Relaxed point defects in Cu2CdGeSe3S (Cm)

Each is one defect in a periodic cell, named by the atoms that it adds and removes. Nearby atoms may have rearranged, and its site needn't be the most stable one. Unless it was free, the lattice is the bulk crystal's, which may come from another functional.

Se in place of one Cu atom (Cd6Cu11Ge6S6Se19, charge +1), relaxed in r2SCAN:
48
Lattice="3.9723 -8.0732 -5.4696 4.0811 -8.0732 5.4622 -8.0533 -8.0732 0.0073" pbc="T T T"
S -0.167 -12.123 -4.299
S 3.827 -8.284 -4.081
Cd 1.976 -12.15 -2.886
Cd -1.898 -16.151 -2.813
Ge -1.877 -12.064 -2.809
Ge 1.963 -8.166 -2.728
Se 5.805 -13.996 -1.459
Se 2.052 -18.057 -1.396
Se 1.959 -14.306 -1.364
Se -2.041 -13.961 -1.359
Se -2.023 -18.335 -1.325
Se -1.94 -10.212 -1.305
Se 1.972 -10.04 -1.282
Se -6.023 -9.945 -1.337
Se 2.035 -6.278 -1.263
Se -1.996 -5.908 -1.317
Cu 0.027 -17.906 -0.175
Cu -3.994 -10.177 -0.054
Cu -4.063 -5.927 -0.106
Cu 0.002 -1.91 -0.079
Cu 4.025 -18.285 -0.018
Cu -0.043 -14.24 -0.039
Cu -4.005 -13.994 0.026
Cu 3.884 -14.039 0.01
Cu 4.009 -10.236 -0.005
Cu -0.003 -6.14 0.004
Cu 0.005 -9.961 0.086
Se -0.588 -22.176 0.571
Se -3.726 -16.161 1.087
Se 4.258 -16.17 1.126
Se 0.24 -12.13 1.138
Se -3.764 -8.06 1.096
Se 0.24 -4.008 1.139
S -0.066 -16.125 1.188
S -4.115 -12.069 1.179
S 3.885 -12.127 1.22
S -0.094 -8.033 1.234
Se 0.206 -19.82 1.326
Cd 2.134 -8.16 2.524
Ge -1.846 -16.162 2.599
Cd 2.06 -16.134 2.612
Cd -1.959 -12.203 2.606
Ge -5.894 -12.061 2.576
Ge 2.099 -12.135 2.632
Ge -1.899 -8.097 2.611
Cd 5.952 -12.19 2.717
Se -1.955 -14.352 4.073
Se 2.06 -10.256 4.116

Cu in place of one S atom (Cd6Cu13Ge6S5Se18, charge -1), loosely relaxed in r2SCAN:
48
Lattice="3.9723 -8.0732 -5.4696 4.0811 -8.0732 5.4622 -8.0533 -8.0732 0.0073" pbc="T T T"
S -0.185 -12.093 -4.219
Cd -2.92 -16.119 -3.705
Ge -2.003 -12.176 -2.827
Cd 1.944 -12.043 -2.742
Ge 2.363 -8.092 -2.529
Se -2.073 -18.098 -1.523
Se -2.102 -14.173 -1.536
Se -5.903 -9.968 -1.4
Se 2.021 -18.028 -1.274
Se 2.034 -14.271 -1.283
Se 6.117 -14.01 -1.275
Se -2.011 -10.283 -1.335
Se -2.016 -5.936 -1.301
Se 1.909 -9.988 -1.092
Se 1.937 -6.152 -1.116
Cu 0.189 -22.368 -0.133
Cu -0.109 -18.095 -0.101
Cu -0.114 -14.305 -0.15
Cu 4.088 -10.249 -0.051
Cu 0.155 -1.846 -0.144
Cu 4.065 -18.242 0.042
Cu -3.968 -13.963 -0.02
Cu 4.068 -14.07 0.056
Cu -3.952 -10.124 0.079
Cu -0.097 -6.071 0.142
Cu -3.957 -5.982 0.124
Cu -0.131 -10.002 0.164
Cu 6.777 -16.122 0.535
Se 0.189 -20.255 1.104
Se -3.775 -16.142 1.146
Se 0.202 -12.196 1.141
S -0.1 -16.17 1.157
S -4.152 -12.069 1.231
S 3.933 -12.123 1.231
Se 0.178 -3.89 1.21
Se 4.38 -16.16 1.282
Se -3.955 -8.071 1.322
S -0.204 -8.039 1.281
Ge -1.871 -16.154 2.59
Cd 2.03 -16.169 2.622
Cd -1.999 -12.066 2.598
Ge 2.116 -12.13 2.644
Cd 2.032 -8.046 2.559
Cd 6.067 -12.226 2.65
Ge -5.941 -12.033 2.685
Ge -2.004 -8.073 2.694
Se -1.801 -14.268 4.061
Se 2.129 -10.177 4.167

Cu in place of one S atom (Cd6Cu13Ge6S5Se18, charge -3), relaxed in r2SCAN:
48
Lattice="3.9723 -8.0732 -5.4696 4.0811 -8.0732 5.4622 -8.0533 -8.0732 0.0073" pbc="T T T"
Cu 3.103 -8.091 -4.997
S -0.228 -12.081 -4.237
Cd -2.74 -16.137 -3.616
Ge 1.979 -8.121 -2.939
Ge -2.01 -12.148 -2.801
Cd 1.936 -12.041 -2.826
Ge -1.955 -20.201 -2.57
Se -2.043 -17.971 -1.518
Se -2.066 -14.158 -1.518
Se -5.888 -9.981 -1.468
Se 2.048 -18.053 -1.352
Se 2.059 -14.264 -1.349
Se 1.949 -9.933 -1.265
Se 1.97 -6.229 -1.317
Se -1.98 -5.882 -1.257
Se -2.021 -10.327 -1.247
Se 6.179 -14.365 -0.92
Cu -0.058 -14.283 -0.152
Cu -0.065 -18 -0.148
Cu -3.997 -13.981 -0.09
Cu 4.092 -10.229 -0.108
Cu 0.406 -22.255 0.043
Cu 0.371 -2.041 0.022
Cu 4.066 -18.192 0.087
Cu -4.016 -10.156 0.106
Cu -0.012 -10.021 0.089
Cu 0.022 -6.135 0.074
Cu -3.955 -5.947 0.081
Cu 4.032 -14.129 0.158
Se 0.201 -20.142 1.121
Se -3.879 -16.131 1.126
Se 0.201 -12.203 1.093
S -0.178 -16.133 1.16
S -4.213 -12.117 1.204
S 3.89 -12.097 1.163
S -0.151 -8.079 1.231
Se -3.893 -8.063 1.28
Se 0.211 -4.034 1.256
Se 3.833 -16.181 1.397
Cd -2.033 -12.049 2.441
Ge -1.971 -16.131 2.563
Cd 5.998 -12.233 2.556
Ge -1.951 -8.079 2.648
Cd 1.987 -8.028 2.607
Ge 2.089 -11.979 2.734
Cd 1.717 -16.162 2.855
Se -1.784 -14.224 3.993
Se 2.222 -9.913 4.439

Cu in place of one Se atom (Cd6Cu13Ge6S6Se17, charge +1), relaxed in r2SCAN:
48
Lattice="3.9723 -8.0732 -5.4696 4.0811 -8.0732 5.4622 -8.0533 -8.0732 0.0073" pbc="T T T"
S -0.206 -12.069 -4.193
S 3.836 -8.058 -4.244
Cd -1.905 -16.159 -3.037
Ge -2.027 -12.114 -2.806
Cd 1.996 -12.11 -2.793
Ge 2.078 -8.082 -2.782
Se -1.987 -18.268 -1.372
Se 2.037 -14.314 -1.369
Se -1.983 -14.029 -1.383
Se 2.017 -17.97 -1.343
Se 6.007 -13.979 -1.337
Se -2.021 -10.224 -1.261
Se -6.115 -9.945 -1.251
Se 2.002 -9.946 -1.282
Se 2.041 -6.217 -1.281
Se -2.001 -5.918 -1.274
Cu -4.114 -10.419 -0.15
Cu 0.042 -14.248 -0.056
Cu -4.082 -5.742 -0.121
Cu -0.092 -22.291 0.026
Cu 4.03 -18.283 -0.006
Cu 0.016 -18.019 -0.03
Cu -3.953 -14.003 -0.004
Cu 4.018 -14.015 0.009
Cu 4.048 -10.19 -0.001
Cu 0.02 -6.194 0.046
Cu -0.106 -1.91 0.037
Cu -0.005 -9.969 0.073
Cu -3.764 -8.094 0.806
Se 0.181 -20.151 1.158
Se -3.775 -16.143 1.186
S -0.102 -16.123 1.22
Se 4.275 -16.147 1.169
Se 0.203 -12.14 1.168
S 3.889 -12.106 1.226
Se 0.223 -4.037 1.157
S -4.102 -12.124 1.289
S -0.186 -8.066 1.258
Ge -2.104 -8.075 2.525
Ge -1.874 -16.17 2.648
Cd 2.053 -16.15 2.614
Ge 2.087 -12.115 2.643
Cd 6.038 -12.141 2.646
Cd 2.017 -8.06 2.582
Ge -5.948 -12.1 2.655
Cd -1.952 -12.117 2.733
Se 2.038 -10.228 4.119
Se -1.993 -14.344 4.236

Cu in place of one Se atom (Cd6Cu13Ge6S6Se17, charge -1), relaxed in r2SCAN:
48
Lattice="3.9723 -8.0732 -5.4696 4.0811 -8.0732 5.4622 -8.0533 -8.0732 0.0073" pbc="T T T"
S 3.849 -8.065 -4.186
S -0.276 -11.972 -4.115
Cd -1.566 -16.455 -3.394
Cd 1.982 -12.113 -2.815
Ge 2.041 -8.042 -2.827
Ge -2.082 -12.144 -2.709
Cd -2.064 -8.076 -2.721
Se -2.013 -14.18 -1.508
Se -1.965 -18.278 -1.405
Se 2.036 -17.963 -1.375
Se 2.008 -14.303 -1.373
Se 6.022 -14.027 -1.331
Se -6.142 -9.941 -1.315
Se 1.948 -9.911 -1.338
Se 1.992 -6.169 -1.323
Se -2.162 -10.264 -1.166
Se -2.178 -6.381 -0.697
Cu 4.046 -10.073 -0.153
Cu 0.032 -17.983 -0.054
Cu -0.032 -14.214 -0.077
Cu -3.944 -13.983 -0.09
Cu -4.323 -5.568 -0.098
Cu 4.032 -18.22 0.017
Cu 4.007 -13.923 -0.033
Cu -0.063 -9.948 0.025
Cu -0.11 -1.872 0.013
Cu -0.115 -22.292 0.111
Cu -4.27 -10.131 0.142
Cu 0.097 -6.244 0.177
Cu -3.45 -7.831 0.687
Se -3.779 -16.108 1.15
Se 0.218 -12.12 1.1
S 3.925 -11.955 1.06
Se 0.18 -20.124 1.178
S -0.086 -16.096 1.224
Se 4.181 -16.062 1.178
S -4.134 -12.111 1.237
Se 0.24 -4.036 1.175
S 0.065 -8.157 1.388
Cd 5.959 -12.116 2.544
Ge -1.953 -8.057 2.479
Ge -1.889 -16.139 2.624
Ge 2.18 -12.449 2.636
Cd -1.918 -12.069 2.599
Ge -5.926 -12.147 2.67
Cd 2.19 -8.243 2.766
Se -2.113 -14.263 4.149
Se 2.036 -10.43 4.168

Cu in place of one Se atom (Cd6Cu13Ge6S6Se17, charge -3), relaxed in r2SCAN:
48
Lattice="3.9723 -8.0732 -5.4696 4.0811 -8.0732 5.4622 -8.0533 -8.0732 0.0073" pbc="T T T"
S 3.795 -8.022 -4.2
S -0.276 -12.081 -4.074
Cd -1.577 -16.276 -3.605
Cd 1.981 -12.178 -2.783
Ge 2 -8.028 -2.836
Ge -2.065 -12.116 -2.659
Cd -2.101 -8.015 -2.676
Se -1.922 -18.151 -1.514
Se -2.05 -14.155 -1.47
Se 2.02 -14.361 -1.367
Se -6.185 -9.952 -1.396
Se 1.973 -9.915 -1.371
Se 2.084 -18.053 -1.278
Se 6.032 -13.95 -1.302
Se 1.941 -6.149 -1.337
Se -2.131 -10.218 -1.13
Se -2.274 -6.347 -0.672
Cu 4.114 -10.045 -0.238
Cu 0.011 -17.997 -0.061
Cu -0.043 -14.238 -0.09
Cu -4 -13.973 -0.084
Cu 3.974 -13.962 -0.028
Cu -0.067 -22.251 0.097
Cu 4.036 -18.296 0.101
Cu -4.303 -10.121 0.07
Cu 0.027 -9.951 0.088
Cu -4.497 -5.857 0.135
Cu -0.079 -1.871 0.067
Cu 0.02 -6.26 0.167
Cu -3.352 -7.942 0.708
S 3.951 -11.919 0.978
Se -3.797 -16.1 1.126
Se 0.243 -12.141 1.092
Se 0.191 -20.107 1.21
S -0.097 -16.106 1.222
Se 4.134 -16.081 1.2
S -4.168 -12.078 1.197
Se 0.234 -4.042 1.18
S 0.222 -8.134 1.413
Cd 5.929 -12.12 2.487
Cd -1.92 -11.998 2.53
Ge -1.877 -8.186 2.468
Ge -1.92 -16.123 2.604
Ge 2.272 -12.461 2.64
Ge -5.926 -12.085 2.671
Cd 2.26 -8.216 2.865
Se -2.149 -14.197 4.033
Se 2.046 -10.42 4.216

Cu in place of one Se atom (Cd6Cu13Ge6S6Se17, charge -2, atomic moments summing to 0.8 μB), relaxed in r2SCAN:
48
Lattice="3.9723 -8.0732 -5.4696 4.0811 -8.0732 5.4622 -8.0533 -8.0732 0.0073" pbc="T T T"
S 3.836 -8.049 -4.182
S -0.262 -12 -4.101
Cd -1.575 -16.461 -3.466
Cd 1.988 -12.134 -2.798
Ge 2.026 -8.041 -2.83
Ge -2.065 -12.141 -2.693
Cd -2.084 -8.074 -2.712
Se -2.02 -14.184 -1.506
Se -1.957 -18.255 -1.43
Se -6.161 -9.951 -1.358
Se 2.051 -17.986 -1.337
Se 2.026 -14.304 -1.343
Se 6.034 -14.014 -1.32
Se 1.949 -9.909 -1.343
Se 1.973 -6.164 -1.331
Se -2.162 -10.261 -1.155
Se -2.216 -6.399 -0.691
Cu 4.057 -10.052 -0.176
Cu 0.024 -17.994 -0.051
Cu -0.041 -14.214 -0.077
Cu -3.96 -13.976 -0.098
Cu -4.359 -5.604 -0.082
Cu 4.032 -18.236 0.04
Cu 4.013 -13.929 -0.02
Cu -0.048 -9.952 0.047
Cu -0.091 -1.87 0.041
Cu -0.092 -22.278 0.115
Cu -4.288 -10.111 0.125
Cu 0.067 -6.242 0.172
Cu -3.446 -7.858 0.702
S 3.944 -11.932 1.034
Se -3.792 -16.095 1.143
Se 0.228 -12.123 1.105
Se 0.192 -20.123 1.191
S -0.094 -16.1 1.216
Se 4.164 -16.063 1.189
S -4.149 -12.097 1.215
Se 0.24 -4.039 1.181
S 0.114 -8.146 1.393
Cd 5.956 -12.121 2.519
Ge -1.938 -8.072 2.484
Ge -1.904 -16.136 2.614
Ge 2.229 -12.465 2.638
Cd -1.922 -12.031 2.571
Ge -5.919 -12.14 2.672
Cd 2.202 -8.25 2.796
Se -2.132 -14.234 4.095
Se 2.048 -10.431 4.193

Cu in place of one Ge atom (Cd6Cu13Ge5S6Se18, charge -3), relaxed in r2SCAN:
48
Lattice="3.9723 -8.0732 -5.4696 4.0811 -8.0732 5.4622 -8.0533 -8.0732 0.0073" pbc="T T T"
S 3.841 -8.056 -4.256
S -0.17 -12.133 -4.216
Cd -1.967 -16.14 -2.951
Ge -1.969 -12.135 -2.815
Ge 2.05 -8.084 -2.832
Cd 1.967 -12.264 -2.741
Se 2.023 -9.974 -1.372
Se -2.003 -18.299 -1.329
Se 2.029 -17.965 -1.291
Se 2.042 -14.342 -1.294
Se -2.013 -14.005 -1.303
Se 6.015 -13.985 -1.328
Se -2.001 -10.25 -1.323
Se -6.054 -9.963 -1.333
Se 2.014 -6.214 -1.328
Se -2.049 -5.909 -1.3
Cu -0.003 -22.314 -0.033
Cu 3.99 -18.313 -0.002
Cu 0.038 -18.033 -0.02
Cu 0.056 -14.229 -0.025
Cu -4.025 -13.998 0.011
Cu 3.981 -13.965 0.009
Cu -4.017 -10.152 0.015
Cu 4.03 -10.181 -0.025
Cu 0.039 -9.966 0.008
Cu -0.02 -6.185 0.016
Cu -4.07 -5.991 0.041
Cu -0.002 -1.906 0.004
Se 4.247 -16.138 1.144
Se 0.208 -20.192 1.158
Se -3.832 -16.14 1.183
S -0.138 -16.129 1.206
S -4.169 -12.083 1.223
Se 0.178 -12.095 1.173
Se -3.793 -8.076 1.159
S -0.143 -8.079 1.188
Se 0.199 -4.042 1.156
S 3.891 -12.055 1.251
Cd 1.902 -8.084 2.543
Ge -1.922 -16.147 2.641
Cd 2.021 -16.147 2.612
Ge -5.955 -12.109 2.647
Cd 6.058 -12.133 2.614
Cu -1.865 -8.078 2.608
Ge 2.074 -12.102 2.652
Cd -2.021 -11.963 2.719
Se -1.976 -14.251 4.09
Se 2.064 -10.227 4.159

Cu in place of one Ge atom (Cd6Cu13Ge5S6Se18, charge -2, atomic moments summing to 0.9 μB), relaxed in r2SCAN:
48
Lattice="3.9723 -8.0732 -5.4696 4.0811 -8.0732 5.4622 -8.0533 -8.0732 0.0073" pbc="T T T"
S 3.848 -8.065 -4.253
S -0.174 -12.129 -4.214
Cd -1.977 -16.141 -2.923
Cd 1.969 -12.253 -2.763
Ge -1.97 -12.133 -2.81
Ge 2.058 -8.089 -2.833
Se 2.034 -9.979 -1.368
Se -1.994 -18.304 -1.321
Se 2.035 -17.959 -1.284
Se 1.998 -14.358 -1.309
Se -2.02 -14 -1.301
Se 6.007 -13.993 -1.337
Se -2.004 -10.246 -1.321
Se -6.049 -9.954 -1.319
Se 2.024 -6.22 -1.33
Se -2.051 -5.909 -1.309
Cu -0.022 -22.322 -0.029
Cu 3.997 -18.314 -0.002
Cu 0.048 -18.025 -0.005
Cu 0.041 -14.205 -0.005
Cu -4.023 -13.99 0.02
Cu 3.962 -13.979 -0.02
Cu 4.037 -10.182 -0.017
Cu -4.025 -10.14 0.023
Cu 0.044 -9.961 -0.004
Cu -0.022 -6.194 -0.009
Cu -4.083 -5.98 0.029
Cu -0.005 -1.914 0.002
Se 4.255 -16.143 1.141
Se 0.213 -20.192 1.16
Se -3.827 -16.141 1.185
S -0.14 -16.12 1.218
S -4.162 -12.073 1.235
Se 0.184 -12.081 1.173
S 3.89 -12.077 1.229
S -0.132 -8.076 1.185
Se -3.802 -8.043 1.165
Se 0.207 -4.056 1.152
Cd 1.919 -8.095 2.544
Ge -1.922 -16.142 2.646
Cd 2.029 -16.149 2.609
Ge -5.956 -12.106 2.649
Ge 2.083 -12.109 2.649
Cd 6.058 -12.132 2.615
Cu -1.869 -8.092 2.597
Cd -2.009 -11.974 2.72
Se -1.987 -14.251 4.101
Se 2.067 -10.237 4.15

Cd in place of one S atom (Cd7Cu12Ge6S5Se18, charge +2), relaxed in r2SCAN:
48
Lattice="3.9723 -8.0732 -5.4696 4.0811 -8.0732 5.4622 -8.0533 -8.0732 0.0073" pbc="T T T"
Cd -3.994 -16.16 -4.707
S -0.236 -12.094 -4.243
Ge -2.001 -12.096 -2.823
Cd 1.88 -12.068 -2.776
Ge 2.076 -8.073 -2.798
Cd -1.856 -16.139 -2.701
Se -2.129 -18.327 -1.318
Se 1.956 -18.024 -1.279
Se 2.01 -14.269 -1.31
Se -2.095 -13.961 -1.308
Se 5.964 -13.988 -1.327
Se -2.026 -10.226 -1.347
Se -5.983 -9.9 -1.324
Se 1.885 -9.916 -1.278
Se 1.915 -6.216 -1.274
Se -2.047 -5.94 -1.348
Cu 0.062 -21.813 -0.417
Cu 0.031 -2.415 -0.434
Cu -0.042 -14.254 -0.072
Cu 3.948 -18.249 0.042
Cu -0.111 -18.062 -0.047
Cu -4.118 -13.987 -0.02
Cu -3.976 -10.186 0.03
Cu 3.893 -10.203 -0.02
Cu 3.967 -14.03 0.072
Cu -0.112 -10.002 0.112
Cu -0.098 -6.183 0.05
Cu -3.966 -5.93 0.075
Se -3.848 -16.135 1.108
Se 4.26 -16.144 1.14
Se 0.155 -12.159 1.14
Se 0.122 -20.127 1.224
S -0.169 -16.14 1.173
S -4.191 -12.082 1.215
S 3.839 -12.089 1.225
Se -3.774 -8.07 1.177
Se 0.145 -4.078 1.207
S -0.151 -8.074 1.269
Cd 2.01 -16.16 2.555
Ge -1.959 -16.134 2.566
Ge 2.045 -12.156 2.617
Ge -5.964 -12.104 2.628
Cd -2.047 -12.081 2.625
Cd 2.035 -8.083 2.6
Cd 5.944 -12.154 2.676
Ge -1.906 -8.084 2.699
Se -1.865 -14.296 4.133
Se 1.968 -10.265 4.119

Cd in place of one S atom (Cd7Cu12Ge6S5Se18, charge -2), relaxed in r2SCAN:
48
Lattice="3.9723 -8.0732 -5.4696 4.0811 -8.0732 5.4622 -8.0533 -8.0732 0.0073" pbc="T T T"
Cd 3.708 -8.263 -4.804
S -0.248 -12.07 -4.208
Cd -2.269 -15.943 -3.179
Ge 1.936 -8.234 -2.866
Cd 1.915 -12.049 -2.826
Ge -2.001 -12.057 -2.741
Ge 5.895 -12.206 -2.589
Se -2.029 -18.042 -1.44
Se 1.983 -18.03 -1.377
Se -5.944 -9.933 -1.443
Se 2.121 -14.245 -1.309
Se -2.044 -13.985 -1.335
Se 1.957 -6.277 -1.339
Se -2.035 -5.89 -1.308
Se -2.07 -10.251 -1.178
Se 1.893 -9.986 -1.189
Se 6.339 -14.487 -0.794
Cu 0.029 -2.451 -0.672
Cu -0.063 -17.968 -0.097
Cu 0.019 -14.241 -0.111
Cu 4.069 -10.224 -0.1
Cu 0.516 -22.042 0.032
Cu 3.959 -18.25 0.015
Cu -4.071 -13.985 -0.013
Cu -0.015 -6.067 0.013
Cu -0.069 -9.933 0.146
Cu -3.99 -5.904 0.095
Cu 4.149 -14.137 0.152
Cu -4.107 -10.159 0.167
Se -3.874 -16.137 1.119
Se 0.162 -12.149 1.115
Se 0.056 -3.918 1.115
Se 0.21 -20.046 1.2
S -0.163 -16.092 1.168
S -4.329 -12.108 1.23
S 3.878 -12.11 1.158
Se -3.77 -8.025 1.214
Se 3.904 -16.241 1.329
S -0.111 -7.977 1.252
Cd -2.15 -12.026 2.435
Ge -1.967 -16.097 2.542
Ge 2.051 -12.169 2.573
Cd 5.997 -12.236 2.598
Cd 2.026 -7.961 2.64
Ge -1.892 -8.03 2.671
Cd 1.785 -16.188 2.782
Se -1.744 -14.186 3.958
Se 1.924 -10.248 4.021

Cd in place of one S atom (Cd7Cu12Ge6S5Se18, charge -4), loosely relaxed in r2SCAN:
48
Lattice="3.9723 -8.0732 -5.4696 4.0811 -8.0732 5.4622 -8.0533 -8.0732 0.0073" pbc="T T T"
Cd 3.478 -8.295 -4.855
S -0.273 -12.097 -4.166
Cd -2.362 -15.818 -3.416
Cd 1.916 -12.054 -2.826
Ge 1.861 -8.155 -2.838
Ge -2.051 -12.038 -2.734
Ge 5.934 -12.04 -2.486
Se -2.015 -17.754 -1.542
Se -5.876 -10.021 -1.493
Se 2.036 -18.095 -1.366
Se 2.094 -14.312 -1.351
Se -2.127 -14.018 -1.412
Se -2.069 -10.168 -1.265
Se 1.94 -6.231 -1.322
Se -1.954 -5.692 -1.32
Se 1.904 -9.967 -1.215
Se 6.421 -14.29 -0.892
Cu 0.243 -2.543 -0.442
Cu -0.06 -18 -0.152
Cu -0.043 -14.387 -0.215
Cu 4.134 -10.178 -0.177
Cu 4.186 -14.208 0.01
Cu -4.083 -14.033 0.025
Cu -3.92 -5.87 0.025
Cu -4.044 -10.203 0.143
Cu -0.075 -10.064 0.111
Cu -0.011 -6.269 0.055
Cu 0.594 -22.203 0.169
Cu 3.924 -18.196 0.224
S 3.971 -12.146 0.941
Se 0.033 -12.306 0.963
Se 0.209 -20.09 1.151
Se -3.944 -16.173 1.184
S -0.193 -16.156 1.175
S -4.34 -12.125 1.235
Se -3.757 -8.04 1.171
Se 0.107 -4.146 1.204
S -0.064 -8.144 1.291
Se 3.803 -16.131 1.411
Cd -2.122 -12.069 2.372
Cd 5.926 -12.273 2.477
Ge 2.048 -11.784 2.455
Ge -1.993 -16.139 2.56
Ge -1.895 -8.111 2.649
Cd 1.995 -8.074 2.835
Cd 1.676 -15.949 2.883
Se -1.744 -14.215 3.956
Se 2.11 -9.984 4.63

Cd in place of one S atom (Cd7Cu12Ge6S5Se18, charge +1, atomic moments summing to 0.7 μB), relaxed in r2SCAN:
48
Lattice="3.9723 -8.0732 -5.4696 4.0811 -8.0732 5.4622 -8.0533 -8.0732 0.0073" pbc="T T T"
Cd -3.965 -16.153 -4.683
S -0.241 -12.081 -4.239
Cd -1.898 -16.13 -2.761
Ge -2.011 -12.103 -2.821
Cd 1.874 -12.058 -2.768
Ge 2.076 -8.089 -2.814
Se -5.954 -9.938 -1.378
Se -2.121 -18.317 -1.317
Se 1.954 -18.024 -1.297
Se 2.005 -14.27 -1.317
Se -2.094 -13.964 -1.303
Se 5.972 -13.987 -1.314
Se -2.033 -10.238 -1.334
Se 1.882 -9.929 -1.254
Se 1.91 -6.224 -1.261
Se -2.057 -5.926 -1.323
Cu 0.083 -21.85 -0.427
Cu 0.06 -2.388 -0.435
Cu -0.047 -14.259 -0.069
Cu 3.954 -18.239 0.037
Cu -0.106 -18.058 -0.042
Cu -4.121 -13.988 -0.005
Cu -3.987 -10.182 0.035
Cu 3.904 -10.216 -0.009
Cu 3.972 -14.039 0.072
Cu -0.106 -9.998 0.102
Cu -0.096 -6.178 0.052
Cu -3.989 -5.918 0.084
Se -3.847 -16.139 1.115
Se 0.169 -12.154 1.144
Se 0.133 -20.146 1.199
S -0.162 -16.14 1.175
Se 4.191 -16.145 1.178
S -4.207 -12.081 1.215
S 3.839 -12.098 1.231
Se -3.764 -8.064 1.172
Se 0.138 -4.061 1.214
S -0.147 -8.073 1.266
Cd 1.984 -16.154 2.593
Ge -1.952 -16.14 2.564
Ge -5.976 -12.097 2.639
Cd -2.044 -12.066 2.593
Ge 2.046 -12.148 2.631
Cd 2.032 -8.078 2.6
Cd 5.958 -12.197 2.66
Ge -1.908 -8.078 2.688
Se -1.843 -14.273 4.081
Se 1.985 -10.251 4.136

Cd in place of one Se atom (Cd7Cu12Ge6S6Se17, charge +2), relaxed in r2SCAN:
48
Lattice="3.9723 -8.0732 -5.4696 4.0811 -8.0732 5.4622 -8.0533 -8.0732 0.0073" pbc="T T T"
S 3.795 -8.06 -4.289
S -0.157 -12.073 -4.208
Ge -1.985 -12.114 -2.841
Cd 2.042 -12.098 -2.814
Ge 2.044 -8.081 -2.804
Cd -2.306 -16.169 -2.695
Se 6.024 -13.992 -1.363
Se -1.928 -18.338 -1.311
Se 2.093 -17.994 -1.321
Se 2.101 -14.28 -1.348
Se -1.909 -13.973 -1.338
Se -1.986 -10.23 -1.31
Se -6.095 -9.954 -1.296
Se 2.022 -9.939 -1.302
Se 2.067 -6.22 -1.304
Se -1.949 -5.902 -1.319
Cu -4.089 -10.573 -0.286
Cu -4.057 -5.574 -0.302
Cu -0.071 -22.293 -0.013
Cu 4.109 -18.291 -0.006
Cu 0.103 -18.031 -0.011
Cu 0.126 -14.227 -0.027
Cu -3.926 -13.999 -0.036
Cu 4.069 -13.99 0.018
Cu 4.064 -10.175 -0.018
Cu 0.014 -9.96 0.049
Cu 0.053 -6.2 0.034
Cu -0.06 -1.924 0.009
Cd -4.012 -8.083 0.759
Se 0.224 -20.176 1.136
Se -3.74 -16.132 1.145
Se 4.274 -16.143 1.137
Se 0.256 -4.041 1.131
S -0.071 -16.123 1.191
Se 0.242 -12.116 1.156
S 3.925 -12.08 1.205
S -0.128 -8.069 1.245
S -4.078 -12.139 1.276
Ge -1.846 -16.173 2.603
Cd 2.069 -16.144 2.587
Cd 6.071 -12.16 2.611
Ge -5.927 -12.113 2.633
Ge 2.132 -12.099 2.616
Ge -1.95 -8.072 2.614
Cd 2.077 -8.063 2.555
Cd -1.919 -12.109 2.694
Se 2.086 -10.219 4.095
Se -1.984 -14.344 4.193

Cd in place of one Se atom (Cd7Cu12Ge6S6Se17, charge -2), loosely relaxed in r2SCAN:
48
Lattice="3.9723 -8.0732 -5.4696 4.0811 -8.0732 5.4622 -8.0533 -8.0732 0.0073" pbc="T T T"
S 3.714 -8.016 -4.223
S -0.199 -12.031 -4.086
Cd -1.948 -16.195 -3.214
Cd 2.035 -12.164 -2.76
Ge 1.958 -8.029 -2.803
Ge -2.015 -12.139 -2.724
Se -1.937 -18.231 -1.42
Se -2.027 -14.093 -1.383
Se -6.196 -9.949 -1.392
Se 2.111 -18.047 -1.254
Se 2.063 -14.338 -1.333
Se 6.033 -13.963 -1.324
Se 1.972 -9.917 -1.345
Se 1.941 -6.151 -1.313
Se -2.039 -10.255 -1.21
Se -2.268 -6.355 -0.775
Cu -4.216 -10.479 -0.275
Cu 4.075 -10.052 -0.181
Cu 0.018 -14.224 -0.059
Cu -4.016 -13.976 -0.061
Cu -4.399 -5.541 -0.142
Cu 0.043 -18.012 -0.044
Cu 4.02 -13.947 -0.001
Cu -0.083 -22.25 0.087
Cu 4.091 -18.259 0.08
Cu 0.041 -9.978 0.123
Cu -0.079 -1.879 0.084
Cu -0.014 -6.255 0.155
Cd -3.767 -8.011 0.743
S 3.977 -11.929 1.016
Se -3.782 -16.095 1.128
Se 0.276 -12.146 1.127
Se 0.223 -20.127 1.191
S -0.093 -16.112 1.193
Se 4.142 -16.064 1.194
S -4.138 -12.104 1.232
Se 0.238 -4.035 1.16
S 0.18 -8.128 1.389
Cd 5.972 -12.135 2.497
Ge -1.833 -8.165 2.545
Ge -1.897 -16.119 2.591
Cd -1.884 -11.993 2.552
Cd 1.98 -16.133 2.714
Ge 2.299 -12.43 2.677
Ge -5.932 -12.098 2.66
Cd 2.243 -8.194 2.815
Se -2.162 -14.2 4.034
Se 2.075 -10.377 4.19
